Relaxed structures: Im-3m Ta(110) on Pnma CaSc2O4(001)

4 cells of Ta(110) on 1 of CaSc2O4(001), with [001] along [010]; the film is strained by +1.1% and −4.7% in the plane and +2.5% along its normal. The learned potential PET-MAD placed the film on the substrate, for up to three pairs of terminations. DFT then relaxed up to 6 Å on each side of the interface, with the rest of the substrate held and the rest of the film rigid, and the same atoms of each slab alone.

The interface (8 Ca, 32 O, 16 Sc and 20 Ta atoms), relaxed in r2SCAN+rVV10:
76
Lattice="3.1395 0 0 0 9.4215 0 0 0 46.08" pbc="T T F"
O 2.358 0.22 6.713
O 0.786 6.764 7.294
Ca 2.357 2.308 7.47
Sc 0.788 8.822 7.626
O 0.786 4.053 7.824
Sc 2.356 5.635 7.772
O 0.786 1.339 8.819
O 2.355 8.338 9.244
O 2.356 5.462 9.764
Sc 2.356 0.749 10.166
Sc 0.787 4.044 10.174
Ca 0.785 7.195 10.558
O 2.355 2.816 10.853
O 0.786 0.238 11.378
O 0.785 4.907 12.066
O 2.355 7.46 12.549
Ca 0.785 2.409 12.765
Sc 0.785 8.754 13.219
Sc 2.355 5.465 13.276
O 2.355 0.754 13.62
O 2.355 3.539 14.203
O 0.785 5.883 14.726
O 0.785 8.667 15.309
Sc 2.355 0.668 15.71
Sc 0.785 3.957 15.653
Ca 2.355 7.013 16.164
O 0.785 1.962 16.38
O 2.355 4.515 16.863
O 2.355 9.226 17.618
O 0.785 6.673 18.1
Ca 2.355 2.302 18.316
Sc 2.355 5.378 18.771
Sc 0.785 8.667 18.827
O 0.785 3.956 19.172
O 0.785 1.172 19.755
O 2.355 8.25 20.277
O 2.355 5.465 20.86
Sc 2.355 0.754 21.205
Sc 0.785 4.043 21.261
Ca 0.785 7.119 21.716
O 2.355 2.749 21.932
O 0.785 0.196 22.414
O 0.785 4.924 23.126
O 2.355 7.471 23.666
Ca 0.785 2.371 23.847
Sc 2.355 5.457 24.315
Sc 0.785 8.766 24.349
O 2.355 0.75 24.763
O 2.355 3.531 25.242
O 0.785 5.861 25.744
O 0.785 8.662 26.448
Sc 0.785 3.923 26.668
Sc 2.355 0.681 26.904
Ca 2.355 6.95 27.119
O 0.786 1.966 27.407
O 2.355 4.649 27.775
Ta 0.786 1.937 29.596
Ta 2.355 4.445 29.743
Ta 2.356 9.106 30.048
Ta 0.786 6.793 30.189
Ta 2.356 2.065 32.215
Ta 0.786 4.355 32.292
Ta 2.356 6.744 32.386
Ta 0.786 9.134 32.352
Ta 0.786 2.037 34.711
Ta 2.356 4.393 34.711
Ta 0.786 6.748 34.711
Ta 2.356 9.103 34.711
Ta 2.355 2.039 37.116
Ta 0.785 4.394 37.116
Ta 2.355 6.75 37.116
Ta 0.785 9.105 37.116
Ta 0.781 2.036 39.387
Ta 2.351 4.391 39.387
Ta 0.781 6.747 39.387
Ta 2.351 9.102 39.387

The slab of Pnma CaSc2O4(001) alone (8 Ca, 32 O and 16 Sc atoms), relaxed in r2SCAN+rVV10:
56
Lattice="3.1395 0 0 0 9.4215 0 0 0 34.56" pbc="T T F"
O 2.358 0.22 6.755
O 0.786 6.764 7.336
Ca 2.357 2.308 7.511
Sc 0.788 8.822 7.667
Sc 2.356 5.635 7.813
O 0.786 4.053 7.865
O 0.786 1.339 8.861
O 2.355 8.338 9.285
O 2.356 5.462 9.805
Sc 2.356 0.749 10.208
Sc 0.787 4.044 10.215
Ca 0.785 7.195 10.6
O 2.355 2.816 10.894
O 0.786 0.238 11.419
O 0.785 4.907 12.107
O 2.355 7.46 12.59
Ca 0.785 2.409 12.806
Sc 2.355 5.465 13.317
Sc 0.785 8.754 13.26
O 2.355 0.754 13.661
O 2.355 3.539 14.244
O 0.785 5.883 14.767
O 0.785 8.667 15.35
Sc 0.785 3.957 15.694
Sc 2.355 0.668 15.751
Ca 2.355 7.013 16.205
O 0.785 1.962 16.421
O 2.355 4.515 16.904
O 2.355 9.226 17.659
O 0.785 6.673 18.141
Ca 2.355 2.302 18.357
Sc 2.355 5.378 18.812
Sc 0.785 8.667 18.869
O 0.785 3.956 19.213
O 0.785 1.172 19.796
O 2.355 8.25 20.318
O 2.355 5.465 20.902
Sc 2.355 0.754 21.246
Sc 0.785 4.043 21.302
Ca 0.785 7.119 21.757
O 2.355 2.749 21.973
O 0.785 0.196 22.455
O 0.785 4.952 23.15
O 2.354 7.525 23.684
Ca 0.784 2.485 23.955
Sc 0.785 8.766 24.344
Sc 2.354 5.461 24.357
O 2.354 0.759 24.76
O 2.354 3.626 25.285
O 0.785 6.034 25.712
O 0.785 8.762 26.686
Sc 2.354 0.909 26.758
Sc 0.785 4.101 26.89
Ca 2.355 7 27.059
O 0.785 2.046 27.233
O 2.355 4.923 27.812

The strained slab of Im-3m Ta(110) alone (20 Ta atoms), relaxed in r2SCAN+rVV10:
20
Lattice="3.1395 0 0 0 9.4215 0 0 0 22.4" pbc="T T F"
Ta 0.791 2.054 6.512
Ta 2.36 4.41 6.513
Ta 0.79 6.765 6.512
Ta 2.36 9.121 6.513
Ta 2.36 2.052 8.815
Ta 0.79 4.408 8.816
Ta 2.36 6.763 8.815
Ta 0.79 9.119 8.816
Ta 0.791 2.053 11.202
Ta 2.361 4.408 11.202
Ta 0.791 6.763 11.202
Ta 2.361 9.119 11.202
Ta 2.36 2.055 13.607
Ta 0.79 4.41 13.607
Ta 2.36 6.765 13.607
Ta 0.79 9.121 13.607
Ta 0.786 2.052 15.878
Ta 2.356 4.407 15.878
Ta 0.786 6.762 15.878
Ta 2.356 9.118 15.878
